Relaxed crystal structures

PbFe2V2O8F2 (C2/m), relaxed in r2SCAN+U:
{"group": "C2/m", "cell": {"a": 9.139, "b": 6.14, "c": 7.779, "beta": 113.56}, "sites": [["Pb", "2a", 0, 0, 0], ["Fe", "4f", 0.25, 0.25, 0.5], ["V", "4i", 0.4315, 0, 0.2355], ["O", "4i", 0.2935, 0, 0.023], ["O", "4i", 0.3276, 0, 0.389], ["O", "8j", 0.0496, 0.2707, 0.2681], ["F", "4i", 0.1649, 0, 0.5892]]}

Fe7O9F3 (R3), relaxed in r2SCAN+U:
{"group": "R3", "cell": {"a": 5.061, "c": 27.182}, "sites": [["Fe", "3a", 0, 0, 0.994], ["Fe", "3a", 0, 0, 0.1661], ["Fe", "3a", 0, 0, 0.2701], ["Fe", "3a", 0, 0, 0.4356], ["Fe", "3a", 0, 0, 0.59], ["Fe", "3a", 0, 0, 0.7515], ["Fe", "3a", 0, 0, 0.8572], ["F", "9b", 0.325, -0.0189, 0.0514], ["O", "9b", 0.6655, 0.0263, 0.1312], ["O", "9b", 0.3024, -0.0085, 0.2154], ["O", "9b", 0.675, 0.0142, 0.965]]}

Fe5O7F (Cm), relaxed in r2SCAN+U:
{"group": "Cm", "cell": {"a": 9.971, "b": 6.002, "c": 5.907, "beta": 124.4}, "sites": [["Fe", "2a", 0, 0, 0.5], ["Fe", "2a", 0.3956, 0, 0.6425], ["Fe", "2a", 0.6199, 0, 0.371], ["Fe", "4b", 0.2569, 0.2624, 0.9821], ["F", "2a", 0.2527, 0, 0.2425], ["O", "2a", 0.7508, 0, 0.7543], ["O", "2a", 0.2527, 0, 0.7613], ["O", "2a", 0.7537, 0, 0.2312], ["O", "4b", 0.0169, 0.2438, 0.7471], ["O", "4b", 0.9891, 0.2484, 0.26]]}

Fe4O5F (P1), relaxed in r2SCAN+U:
{"group": "P1", "cell": {"a": 5.432, "b": 5.491, "c": 5.616, "alpha": 54.68, "beta": 55.09, "gamma": 56.1}, "sites": [["Fe", "1a", 0.145, 0.145, 0.145], ["Fe", "1a", 0.3511, 0.3442, 0.3883], ["Fe", "1a", 0.6513, 0.6126, 0.6777], ["Fe", "1a", 0.8852, 0.8297, 0.8325], ["F", "1a", 0.5937, 0.9178, 0.2338], ["O", "1a", 0.2497, 0.5324, 0.9671], ["O", "1a", 0.994, 0.2073, 0.5549], ["O", "1a", 0.4544, 0.0512, 0.7645], ["O", "1a", 0.7514, 0.4181, 0.0843], ["O", "1a", 0.0693, 0.7342, 0.4548]]}

PbFeO2F (P4mm), relaxed in r2SCAN+U:
{"group": "P4mm", "cell": {"a": 3.852, "c": 4.74}, "sites": [["Pb", "1a", 0, 0, 0], ["Fe", "1b", 0.5, 0.5, 0.6027], ["O", "2c", 0.5, 0, 0.7022], ["F", "1b", 0.5, 0.5, 0.1984]]}

SrFeO2F (P4/mmm), relaxed in r2SCAN+U:
{"group": "P4/mmm", "cell": {"a": 3.931, "c": 3.997}, "sites": [["Sr", "1a", 0, 0, 0], ["Fe", "1d", 0.5, 0.5, 0.5], ["O", "2e", 0, 0.5, 0.5], ["F", "1c", 0.5, 0.5, 0]]}
